Relaxed surfaces of CaAl2Ge2 (P-3m1)

Miller indices refer to the conventional cell with roughly a = 4.2 Å, c = 7.2 Å. A slab's termination, or an adsorbate's site, needn't be the most stable one. Unless it was free, the lattice is the bulk crystal's, which may come from another functional.

A (0001) slab (4 Al, 2 Ca and 4 Ge atoms), relaxed in r2SCAN:
10
Lattice="4.17 0 0 -2.085 3.6113 0 0 0 27.4873" pbc="T T F"
Al 2.085 1.204 7.704
Ge 0 2.408 8.105
Ca 0 0 10.171
Ge 2.085 1.204 12.037
Al 0 2.408 12.828
Al 2.085 1.204 14.659
Ge 0 2.408 15.451
Ca 0 0 17.316
Ge 2.085 1.204 19.382
Al 0 2.408 19.783

A (0001) slab with O added as an adsorbate (12 Al, 6 Ca, 12 Ge and 1 O atoms), relaxed in r2SCAN with the first 21 atoms held:
31
Lattice="0 7.2227 0 -6.255 3.6113 0 0 0 27.4873" pbc="T T F"
Al -2.085 1.204 6.454
Al -4.17 4.815 6.454
Al 0 4.815 6.454
Ge -4.17 2.408 6.855
Ge 0 2.408 6.855
Ge -2.085 6.019 6.855
Ca 0 0 8.921
Ca -2.085 3.611 8.921
Ca -4.17 7.223 8.921
Ge -2.085 1.204 10.787
Ge -4.17 4.815 10.787
Ge 0 4.815 10.787
Al -4.17 2.408 11.578
Al 0 2.408 11.578
Al -2.085 6.019 11.578
Al -2.085 1.204 13.409
Al -4.17 4.815 13.409
Al 0 4.815 13.409
Ge -4.17 2.408 14.201
Ge 0 2.408 14.201
Ge -2.085 6.019 14.201
Ca -2.065 3.6 16.036
Ca -6.247 3.624 16.077
Ca -4.177 7.21 16.077
Ge -6.247 8.446 17.998
Ge -2.098 8.41 17.998
Ge -4.09 4.769 18.443
Al -1.999 6.053 18.605
Al -4.156 9.539 18.605
Al -0.25 2.552 18.807
O -5.249 5.438 19.699

A (0001) slab with O added as an adsorbate (12 Al, 6 Ca, 12 Ge and 1 O atoms), relaxed in r2SCAN with the first 21 atoms held:
31
Lattice="0 7.2227 0 -6.255 3.6113 0 0 0 27.4873" pbc="T T F"
Al -2.085 1.204 6.454
Al -4.17 4.815 6.454
Al 0 4.815 6.454
Ge -4.17 2.408 6.855
Ge 0 2.408 6.855
Ge -2.085 6.019 6.855
Ca 0 0 8.921
Ca -2.085 3.611 8.921
Ca -4.17 7.223 8.921
Ge -2.085 1.204 10.787
Ge -4.17 4.815 10.787
Ge 0 4.815 10.787
Al -4.17 2.408 11.578
Al 0 2.408 11.578
Al -2.085 6.019 11.578
Al -2.085 1.204 13.409
Al -4.17 4.815 13.409
Al 0 4.815 13.409
Ge -4.17 2.408 14.201
Ge 0 2.408 14.201
Ge -2.085 6.019 14.201
Ca -0.011 7.216 16.011
Ca -1.952 3.488 16.133
Ca -4.21 7.4 16.133
Ge -4.02 4.902 17.548
Ge -2.134 1.308 18.348
Ge -6.189 8.332 18.348
Al -1.98 6.08 18.493
Al -4.343 2.698 18.735
Al -6.09 5.723 18.735
O -4.938 4.372 19.298

A (0001) slab (12 Al, 6 Ca and 12 Ge atoms), relaxed in r2SCAN with the first 21 atoms held:
30
Lattice="0 7.2227 0 -6.255 3.6113 0 0 0 27.4873" pbc="T T F"
Al -2.085 1.204 6.454
Al -4.17 4.815 6.454
Al 0 4.815 6.454
Ge -4.17 2.408 6.855
Ge 0 2.408 6.855
Ge -2.085 6.019 6.855
Ca 0 0 8.921
Ca -2.085 3.611 8.921
Ca -4.17 7.223 8.921
Ge -2.085 1.204 10.787
Ge -4.17 4.815 10.787
Ge 0 4.815 10.787
Al -4.17 2.408 11.578
Al 0 2.408 11.578
Al -2.085 6.019 11.578
Al -2.085 1.204 13.409
Al -4.17 4.815 13.409
Al 0 4.815 13.409
Ge -4.17 2.408 14.201
Ge 0 2.408 14.201
Ge -2.085 6.019 14.201
Ca -2.085 3.611 16.068
Ca -4.169 7.225 16.067
Ca -0.001 7.22 16.067
Ge -4.166 4.813 18.131
Ge -6.253 8.426 18.128
Ge -2.084 8.425 18.128
Al -4.168 2.406 18.534
Al -6.253 6.018 18.52
Al -2.083 6.018 18.534
